Relaxed surfaces of Ga7Se10 (R32)

Miller indices refer to the conventional cell with roughly a = 13.3 Å, c = 16.7 Å. A slab's termination, or an adsorbate's site, needn't be the most stable one. Unless it was free, the lattice is the bulk crystal's, which may come from another functional.

A (10-10) slab (42 Ga and 60 Se atoms), relaxed in r2SCAN+rVV10 with the first 58 atoms held:
102
Lattice="13.2976 0 0 0 16.6933 0 0 0 28.0121" pbc="T T F"
Se 8.818 13.318 10.809
Se 10.546 0 11.094
Ga 2.716 4.183 11.141
Ga 2.81 12.51 11.087
Ga 4.6 15.658 11.082
Se 3.299 6.561 11.325
Ga 8.466 15.658 11.485
Se 2.678 10.132 11.684
Se 5.009 13.318 11.725
Se 12.768 7.753 11.807
Ga 0.233 10.093 11.774
Se 1.163 13.911 11.992
Se 7.811 2.782 12.181
Se 11.658 3.376 12.448
Ga 6.881 6.6 12.399
Se 6.12 8.94 12.367
Se 9.326 6.561 12.489
Ga 1.817 1.035 12.689
Se 9.948 10.132 12.848
Ga 9.365 12.51 13.032
Se 3.897 0 13.079
Ga 11.248 1.035 13.091
Ga 9.459 4.183 13.086
Se 2.169 3.376 13.365
Se 7.321 15.697 13.647
Se 0 0.046 14.006
Ga 0 4.34 14.006
Se 5.503 5.564 14.006
Ga 0 6.788 14.006
Ga 7.772 9.747 13.952
Se 0 11.083 14.006
Se 10.972 13.911 14.006
Ga 7.772 1.381 14.06
Se 7.321 12.125 14.365
Se 2.169 7.753 14.647
Ga 9.459 6.946 14.926
Ga 11.248 10.093 14.921
Se 3.897 11.129 14.933
Ga 9.365 15.312 14.98
Se 9.948 0.996 15.164
Ga 1.817 10.093 15.323
Se 9.326 4.568 15.523
Se 6.12 2.189 15.645
Ga 6.881 4.529 15.613
Se 11.658 7.753 15.564
Se 7.811 8.347 15.831
Se 1.163 13.911 16.02
Ga 0.233 1.035 16.238
Se 12.768 3.376 16.205
Se 2.678 0.996 16.328
Se 5.009 14.504 16.287
Ga 8.466 12.164 16.527
Se 3.299 4.568 16.687
Ga 2.716 6.946 16.871
Se 10.546 11.129 16.918
Ga 4.6 12.164 16.93
Ga 2.81 15.312 16.925
Se 8.818 14.504 17.203
Se 2.114 2.116 6.932
Se 3.989 5.846 7.219
Ga 2.819 4.046 8.057
Se 1.079 8.357 8.344
Se 12.766 14.681 8.521
Se 4.892 9.018 8.551
Se 2.436 12.182 8.69
Ga 2.682 1.28 9.038
Se 3.286 15.621 9.047
Ga 2.632 9.824 9.233
Ga 4.767 6.571 9.319
Se 0.817 4.56 9.619
Ga 0.134 12.763 9.618
Se 4.283 2.893 9.923
Se 6.861 5.929 10.094
Ga 1.049 15.463 10.071
Se 6.666 16.376 10.087
Ga 1.153 6.891 10.182
Ga 6.185 9.953 10.241
Se 12.059 11.027 10.214
Se 0.702 1.105 10.55
Ga 6.747 12.272 10.565
Ga 6.747 15.55 17.447
Se 0.702 10.024 17.462
Se 12.059 0.102 17.798
Ga 6.185 1.176 17.771
Ga 1.153 4.238 17.83
Se 6.861 5.2 17.918
Se 6.666 11.446 17.925
Ga 1.049 12.359 17.941
Se 4.283 8.236 18.089
Se 0.817 6.568 18.393
Ga 0.134 15.059 18.394
Ga 4.767 4.558 18.693
Ga 2.632 1.305 18.779
Ga 2.682 9.849 18.974
Se 3.286 12.201 18.965
Se 2.436 15.64 19.322
Se 4.892 2.111 19.461
Se 12.766 13.141 19.491
Se 1.079 2.772 19.668
Ga 2.819 7.083 19.955
Se 3.989 5.283 20.793
Se 2.114 9.013 21.08

A (10-10) slab with CO added as an adsorbate (1 C, 42 Ga, 1 O and 60 Se atoms), relaxed in r2SCAN+rVV10 with the first 55 atoms held:
104
Lattice="13.2976 0 0 0 16.6933 0 0 0 28.0121" pbc="T T F"
Se 2.114 2.116 5.682
Se 3.989 5.846 5.969
Ga 2.819 4.046 6.807
Se 1.079 8.357 7.094
Se 4.892 9.018 7.301
Se 12.766 14.681 7.271
Se 2.436 12.182 7.44
Ga 2.682 1.28 7.788
Se 3.286 15.621 7.797
Ga 2.632 9.824 7.983
Ga 4.767 6.571 8.069
Se 0.817 4.56 8.369
Ga 0.134 12.763 8.368
Se 4.283 2.893 8.673
Se 6.861 5.929 8.844
Ga 1.049 15.463 8.821
Se 6.666 16.376 8.837
Ga 1.153 6.891 8.932
Ga 6.185 9.953 8.991
Se 12.059 11.027 8.964
Se 0.702 1.105 9.3
Ga 6.747 12.272 9.315
Se 8.818 13.318 9.559
Se 10.546 0 9.844
Ga 2.81 12.51 9.837
Ga 4.6 15.658 9.832
Ga 2.716 4.183 9.891
Se 3.299 6.561 10.075
Ga 8.466 15.658 10.235
Se 2.678 10.132 10.434
Ga 0.233 10.093 10.524
Se 5.009 13.318 10.475
Se 12.768 7.753 10.557
Se 1.163 13.911 10.742
Se 7.811 2.782 10.931
Ga 6.881 6.6 11.149
Se 6.12 8.94 11.117
Se 11.658 3.376 11.198
Se 9.326 6.561 11.239
Ga 1.817 1.035 11.439
Se 9.948 10.132 11.598
Se 3.897 0 11.829
Ga 11.248 1.035 11.841
Ga 9.459 4.183 11.836
Ga 9.365 12.51 11.782
Se 2.169 3.376 12.115
Se 7.321 15.697 12.397
Ga 7.772 9.747 12.702
Se 0 0.046 12.756
Ga 7.772 1.381 12.81
Ga 0 4.34 12.756
Se 5.503 5.564 12.756
Ga 0 6.788 12.756
Se 0 11.083 12.756
Se 10.972 13.911 12.756
Se 7.323 12.123 13.107
Se 2.175 7.745 13.407
Ga 9.468 6.935 13.646
Ga 11.244 10.094 13.687
Ga 9.363 15.311 13.735
Se 3.863 11.111 13.797
Se 9.922 1.003 13.935
Ga 1.776 10.075 14.14
Se 5.985 2.253 14.195
Se 9.331 4.565 14.27
Se 11.66 7.752 14.323
Ga 6.87 4.596 14.42
Se 7.799 8.327 14.558
Ga 0.175 1.072 14.962
Se 12.829 3.423 14.984
Se 4.951 14.358 15.017
Se 2.627 0.932 15.108
Se 1.037 13.951 15.072
Ga 8.384 12.006 15.337
Se 3.342 4.494 15.491
Ga 2.605 6.836 15.593
Se 10.58 11.2 15.641
Ga 4.749 11.942 15.842
Ga 2.882 15.288 15.803
Se 8.807 14.447 15.962
Ga 6.738 15.602 15.986
Ga 6.402 1.304 16.349
Se 0.669 10.004 16.291
Se 12.058 0.148 16.599
Ga 1.196 4.167 16.654
Se 6.925 4.972 16.793
Se 4.204 8.121 16.826
Se 6.752 11.216 16.824
Ga 1.056 12.321 16.902
C 8.001 2.502 17.006
Se 0.784 6.484 17.178
Ga 0.112 15.066 17.211
O 9.063 2.566 17.413
Ga 2.645 1.256 17.55
Ga 4.735 4.381 17.531
Ga 2.657 9.757 17.781
Se 3.337 12.085 17.826
Se 4.93 1.966 18.119
Se 2.451 15.628 18.174
Se 12.793 13.173 18.432
Se 1.103 2.719 18.479
Ga 2.816 6.988 18.713
Se 4.007 5.217 19.593
Se 2.108 8.892 19.878

A (10-10) slab with CO added as an adsorbate (1 C, 42 Ga, 1 O and 60 Se atoms), relaxed in r2SCAN+rVV10 with the first 55 atoms held:
104
Lattice="13.2976 0 0 0 16.6933 0 0 0 28.0121" pbc="T T F"
Se 2.114 2.116 5.682
Se 3.989 5.846 5.969
Ga 2.819 4.046 6.807
Se 1.079 8.357 7.094
Se 4.892 9.018 7.301
Se 12.766 14.681 7.271
Se 2.436 12.182 7.44
Ga 2.682 1.28 7.788
Se 3.286 15.621 7.797
Ga 2.632 9.824 7.983
Ga 4.767 6.571 8.069
Se 0.817 4.56 8.369
Ga 0.134 12.763 8.368
Se 4.283 2.893 8.673
Se 6.861 5.929 8.844
Ga 1.049 15.463 8.821
Se 6.666 16.376 8.837
Ga 1.153 6.891 8.932
Ga 6.185 9.953 8.991
Se 12.059 11.027 8.964
Se 0.702 1.105 9.3
Ga 6.747 12.272 9.315
Se 8.818 13.318 9.559
Se 10.546 0 9.844
Ga 2.81 12.51 9.837
Ga 4.6 15.658 9.832
Ga 2.716 4.183 9.891
Se 3.299 6.561 10.075
Ga 8.466 15.658 10.235
Se 2.678 10.132 10.434
Ga 0.233 10.093 10.524
Se 5.009 13.318 10.475
Se 12.768 7.753 10.557
Se 1.163 13.911 10.742
Se 7.811 2.782 10.931
Ga 6.881 6.6 11.149
Se 6.12 8.94 11.117
Se 11.658 3.376 11.198
Se 9.326 6.561 11.239
Ga 1.817 1.035 11.439
Se 9.948 10.132 11.598
Se 3.897 0 11.829
Ga 11.248 1.035 11.841
Ga 9.459 4.183 11.836
Ga 9.365 12.51 11.782
Se 2.169 3.376 12.115
Se 7.321 15.697 12.397
Ga 7.772 9.747 12.702
Se 0 0.046 12.756
Ga 7.772 1.381 12.81
Ga 0 4.34 12.756
Se 5.503 5.564 12.756
Ga 0 6.788 12.756
Se 0 11.083 12.756
Se 10.972 13.911 12.756
Se 7.324 12.127 13.12
Se 2.171 7.728 13.401
Ga 9.469 6.932 13.652
Ga 11.241 10.091 13.686
Ga 9.364 15.342 13.698
Se 3.912 10.944 13.796
Se 9.937 1.017 13.92
Ga 1.757 10.043 14.132
Se 6.105 2.267 14.317
Se 9.325 4.576 14.278
Se 11.661 7.757 14.323
Ga 6.871 4.73 14.516
Se 7.785 8.329 14.555
Se 4.879 14.32 14.805
Ga 0.184 1.088 14.955
Se 12.836 3.429 14.988
Se 0.991 13.956 15.048
Se 2.647 0.94 15.092
Ga 8.434 12.111 15.318
Se 3.343 4.494 15.479
Ga 2.611 6.826 15.591
Se 10.556 11.16 15.661
Ga 2.871 15.274 15.725
Ga 4.66 12.007 15.761
Se 8.834 14.517 15.917
Ga 6.579 15.281 16.222
Ga 6.095 0.985 16.297
Se 0.641 10.004 16.279
Se 12.091 0.162 16.613
Ga 1.217 4.164 16.656
Se 6.858 5.336 16.789
Se 4.195 8.137 16.824
Se 6.718 11.559 16.891
Ga 1.013 12.323 16.873
Se 0.79 6.48 17.178
Ga 0.145 15.082 17.214
Ga 2.708 1.266 17.548
Ga 4.799 4.488 17.494
Ga 2.636 9.753 17.758
Se 3.301 12.095 17.779
C 6.326 14.126 17.972
Se 5 2.037 18.108
Se 2.536 15.613 18.117
Se 12.809 13.201 18.445
Se 1.137 2.699 18.473
Ga 2.821 6.995 18.72
O 6.196 14.042 19.097
Se 3.98 5.197 19.581
Se 2.104 8.911 19.868

A (10-10) slab with CO added as an adsorbate (1 C, 42 Ga, 1 O and 60 Se atoms), relaxed in r2SCAN+rVV10 with the first 55 atoms held:
104
Lattice="13.2976 0 0 0 16.6933 0 0 0 28.0121" pbc="T T F"
Se 2.114 2.116 5.682
Se 3.989 5.846 5.969
Ga 2.819 4.046 6.807
Se 1.079 8.357 7.094
Se 4.892 9.018 7.301
Se 12.766 14.681 7.271
Se 2.436 12.182 7.44
Ga 2.682 1.28 7.788
Se 3.286 15.621 7.797
Ga 2.632 9.824 7.983
Ga 4.767 6.571 8.069
Se 0.817 4.56 8.369
Ga 0.134 12.763 8.368
Se 4.283 2.893 8.673
Se 6.861 5.929 8.844
Ga 1.049 15.463 8.821
Se 6.666 16.376 8.837
Ga 1.153 6.891 8.932
Ga 6.185 9.953 8.991
Se 12.059 11.027 8.964
Se 0.702 1.105 9.3
Ga 6.747 12.272 9.315
Se 8.818 13.318 9.559
Se 10.546 0 9.844
Ga 2.81 12.51 9.837
Ga 4.6 15.658 9.832
Ga 2.716 4.183 9.891
Se 3.299 6.561 10.075
Ga 8.466 15.658 10.235
Se 2.678 10.132 10.434
Ga 0.233 10.093 10.524
Se 5.009 13.318 10.475
Se 12.768 7.753 10.557
Se 1.163 13.911 10.742
Se 7.811 2.782 10.931
Ga 6.881 6.6 11.149
Se 6.12 8.94 11.117
Se 11.658 3.376 11.198
Se 9.326 6.561 11.239
Ga 1.817 1.035 11.439
Se 9.948 10.132 11.598
Se 3.897 0 11.829
Ga 11.248 1.035 11.841
Ga 9.459 4.183 11.836
Ga 9.365 12.51 11.782
Se 2.169 3.376 12.115
Se 7.321 15.697 12.397
Ga 7.772 9.747 12.702
Se 0 0.046 12.756
Ga 7.772 1.381 12.81
Ga 0 4.34 12.756
Se 5.503 5.564 12.756
Ga 0 6.788 12.756
Se 0 11.083 12.756
Se 10.972 13.911 12.756
Se 7.32 12.122 13.104
Se 2.168 7.724 13.41
Ga 9.478 6.933 13.646
Ga 11.242 10.094 13.686
Ga 9.371 15.317 13.733
Se 3.878 10.98 13.803
Se 9.926 1.002 13.935
Ga 1.749 10.04 14.144
Se 6.053 2.35 14.205
Se 9.334 4.574 14.277
Se 11.664 7.758 14.323
Ga 6.886 4.765 14.51
Se 7.806 8.329 14.557
Se 4.854 14.219 14.883
Ga 0.183 1.066 14.963
Se 12.841 3.41 14.985
Se 2.654 0.902 15.105
Se 0.994 13.928 15.078
Ga 8.377 11.99 15.332
Se 3.337 4.486 15.48
Ga 2.592 6.818 15.601
Se 10.581 11.215 15.637
Ga 4.728 11.851 15.838
Ga 2.865 15.242 15.771
Ga 6.629 15.456 15.829
Se 8.756 14.451 15.952
Ga 6.038 1.092 16.173
Se 0.634 9.99 16.293
Se 12.08 0.136 16.609
Ga 1.214 4.147 16.658
Se 6.867 5.323 16.793
Se 4.179 8.115 16.839
Se 6.753 11.209 16.832
Ga 1.044 12.3 16.908
Se 0.773 6.455 17.185
Ga 0.135 15.059 17.233
Ga 4.799 4.484 17.488
Ga 2.702 1.243 17.56
Ga 2.618 9.726 17.791
Se 3.326 12.05 17.819
Se 5.013 2.017 18.074
Se 2.515 15.602 18.152
Se 1.137 2.683 18.476
Se 12.826 13.176 18.472
Ga 2.808 6.963 18.729
Se 3.988 5.173 19.584
Se 2.077 8.863 19.89
O 8.073 1.726 22.844
C 8.499 0.827 23.372

A (10-10) slab (42 Ga and 60 Se atoms), relaxed in r2SCAN+rVV10 with the first 55 atoms held:
102
Lattice="13.2976 0 0 0 16.6933 0 0 0 28.0121" pbc="T T F"
Se 2.114 2.116 5.682
Se 3.989 5.846 5.969
Ga 2.819 4.046 6.807
Se 1.079 8.357 7.094
Se 4.892 9.018 7.301
Se 12.766 14.681 7.271
Se 2.436 12.182 7.44
Ga 2.682 1.28 7.788
Se 3.286 15.621 7.797
Ga 2.632 9.824 7.983
Ga 4.767 6.571 8.069
Se 0.817 4.56 8.369
Ga 0.134 12.763 8.368
Se 4.283 2.893 8.673
Se 6.861 5.929 8.844
Ga 1.049 15.463 8.821
Se 6.666 16.376 8.837
Ga 1.153 6.891 8.932
Ga 6.185 9.953 8.991
Se 12.059 11.027 8.964
Se 0.702 1.105 9.3
Ga 6.747 12.272 9.315
Se 8.818 13.318 9.559
Se 10.546 0 9.844
Ga 2.81 12.51 9.837
Ga 4.6 15.658 9.832
Ga 2.716 4.183 9.891
Se 3.299 6.561 10.075
Ga 8.466 15.658 10.235
Se 2.678 10.132 10.434
Ga 0.233 10.093 10.524
Se 5.009 13.318 10.475
Se 12.768 7.753 10.557
Se 1.163 13.911 10.742
Se 7.811 2.782 10.931
Ga 6.881 6.6 11.149
Se 6.12 8.94 11.117
Se 11.658 3.376 11.198
Se 9.326 6.561 11.239
Ga 1.817 1.035 11.439
Se 9.948 10.132 11.598
Se 3.897 0 11.829
Ga 11.248 1.035 11.841
Ga 9.459 4.183 11.836
Ga 9.365 12.51 11.782
Se 2.169 3.376 12.115
Se 7.321 15.697 12.397
Ga 7.772 9.747 12.702
Se 0 0.046 12.756
Ga 7.772 1.381 12.81
Ga 0 4.34 12.756
Se 5.503 5.564 12.756
Ga 0 6.788 12.756
Se 0 11.083 12.756
Se 10.972 13.911 12.756
Se 7.32 12.123 13.103
Se 2.169 7.722 13.406
Ga 9.478 6.934 13.646
Ga 11.242 10.097 13.686
Ga 9.37 15.317 13.733
Se 3.876 10.979 13.8
Se 9.925 1.003 13.933
Ga 1.749 10.037 14.145
Se 6.048 2.348 14.202
Se 9.331 4.576 14.278
Se 11.664 7.76 14.322
Ga 6.883 4.76 14.51
Se 7.803 8.328 14.556
Se 4.85 14.221 14.876
Ga 0.182 1.066 14.962
Se 12.84 3.408 14.985
Se 2.653 0.899 15.104
Se 0.993 13.924 15.076
Ga 8.374 11.988 15.332
Se 3.335 4.478 15.478
Ga 2.595 6.812 15.596
Se 10.577 11.212 15.639
Ga 4.726 11.856 15.832
Ga 2.863 15.239 15.771
Ga 6.623 15.458 15.827
Se 8.751 14.454 15.951
Ga 6.033 1.092 16.172
Se 0.635 9.984 16.294
Se 12.08 0.133 16.607
Ga 1.212 4.144 16.658
Se 6.864 5.307 16.798
Se 4.182 8.105 16.839
Se 6.749 11.222 16.837
Ga 1.04 12.295 16.907
Se 0.774 6.454 17.18
Ga 0.128 15.05 17.226
Ga 4.793 4.472 17.487
Ga 2.695 1.238 17.559
Ga 2.623 9.721 17.788
Se 3.323 12.048 17.815
Se 5.007 2.007 18.076
Se 2.51 15.597 18.151
Se 1.128 2.677 18.474
Se 12.817 13.171 18.467
Ga 2.807 6.958 18.726
Se 3.972 5.157 19.579
Se 2.081 8.859 19.888
